Relaxed structures: Pm-3m SrTiO3(100) on Fd-3m Ge(100)

1 cell of SrTiO3(100) on 1 of Ge(100), with [001] along [011]; the film is strained by +2.5% and +2.5% in the plane and −1.2% along its normal. The learned potential PET-MAD placed the film on the substrate, for up to three pairs of terminations. DFT then relaxed up to 6 Å on each side of the interface, with the rest of the substrate held and the rest of the film rigid, and the same atoms of each slab alone.

The interface (16 Ge, 2 H, 15 O, 5 Sr and 5 Ti atoms), relaxed in r2SCAN+rVV10:
43
Lattice="4.0008 0 0 0 4.0008 0 0 0 56" pbc="T T F"
H 1.194 2.016 7.451
H 2.812 2.007 7.456
Ge 0.005 2.009 8.395
Ge 0.003 0.008 9.773
Ge 2.004 0.005 11.182
Ge 2.001 2.005 12.603
Ge 0 2 14.019
Ge 0 0 15.434
Ge 2 0 16.848
Ge 2 2 18.263
Ge 0 2 19.677
Ge 0 0 21.092
Ge 2 0 22.506
Ge 2 2 23.921
Ge 4 1.999 25.342
Ge 0.04 3.999 26.764
Ge 2.048 3.995 28.22
Ge 1.177 1.994 29.449
O 1.923 2.001 31.258
Sr 3.597 3.987 31.394
O 1.769 0.007 33.191
Ti 1.691 1.968 33.186
O 3.818 2 33.187
O 1.812 2.003 35.113
Sr 3.755 3.984 35.149
Ti 1.79 1.995 37.032
O 3.79 1.995 37.032
O 1.79 3.996 37.032
O 1.79 1.995 38.96
Sr 3.79 3.996 38.96
Ti 1.79 1.995 40.888
O 3.79 1.995 40.888
O 1.79 3.996 40.888
O 1.79 1.995 42.815
Sr 3.79 3.996 42.815
O 1.815 0.034 44.728
Ti 1.692 1.913 44.715
O 3.839 2.012 44.732
O 1.838 1.998 46.659
Sr 3.709 0.011 46.779
O 3.867 1.963 48.548
Ti 1.682 2.092 48.476
O 1.821 3.928 48.564

The strained slab of Pm-3m SrTiO3(100) alone (15 O, 5 Sr and 5 Ti atoms), relaxed in r2SCAN+rVV10:
25
Lattice="4.0008 0 0 0 4.0008 0 0 0 30.72" pbc="T T F"
O 1.829 2.035 6.709
Sr 3.725 3.913 6.954
O 1.778 0.001 8.629
Ti 1.728 1.919 8.579
O 3.803 1.974 8.629
O 1.809 2.009 10.56
Sr 3.766 3.964 10.623
Ti 1.791 1.991 12.473
O 3.792 1.991 12.473
O 1.791 3.991 12.473
O 1.791 1.991 14.401
Sr 3.792 3.991 14.401
Ti 1.791 1.991 16.329
O 3.792 1.991 16.329
O 1.791 3.991 16.329
O 1.791 1.991 18.257
Sr 3.792 3.991 18.257
O 1.816 0.029 20.169
Ti 1.694 1.909 20.156
O 3.84 2.008 20.173
O 1.839 1.993 22.1
Sr 3.711 0.006 22.22
Ti 1.684 2.088 23.917
O 3.869 1.958 23.989
O 1.822 3.923 24.006

The strained slab of Pm-3m SrTiO3(100) alone (15 O, 5 Sr and 5 Ti atoms), relaxed in r2SCAN+rVV10:
25
Lattice="4.0008 0 0 0 4.0008 0 0 0 30.72" pbc="T T F"
O 2.058 1.827 6.726
O 0.013 3.783 6.725
Ti 3.879 1.962 6.795
Sr 1.916 3.925 8.494
O 0.024 1.816 8.612
O 2.02 1.844 10.543
O 3.995 3.82 10.543
Ti 3.884 1.955 10.554
O 3.978 1.862 12.459
Sr 1.978 3.862 12.459
O 1.978 1.862 14.387
Ti 3.978 1.862 14.387
O 3.978 3.862 14.387
O 3.978 1.862 16.315
Sr 1.978 3.862 16.315
O 1.978 1.862 18.242
Ti 3.978 1.862 18.242
O 3.978 3.862 18.242
O 3.951 1.843 20.15
Sr 2.017 3.887 20.093
Ti 0.068 1.92 22.136
O 1.962 1.869 22.085
O 3.998 3.849 22.086
Sr 2.081 3.917 23.761
O 3.917 1.829 24
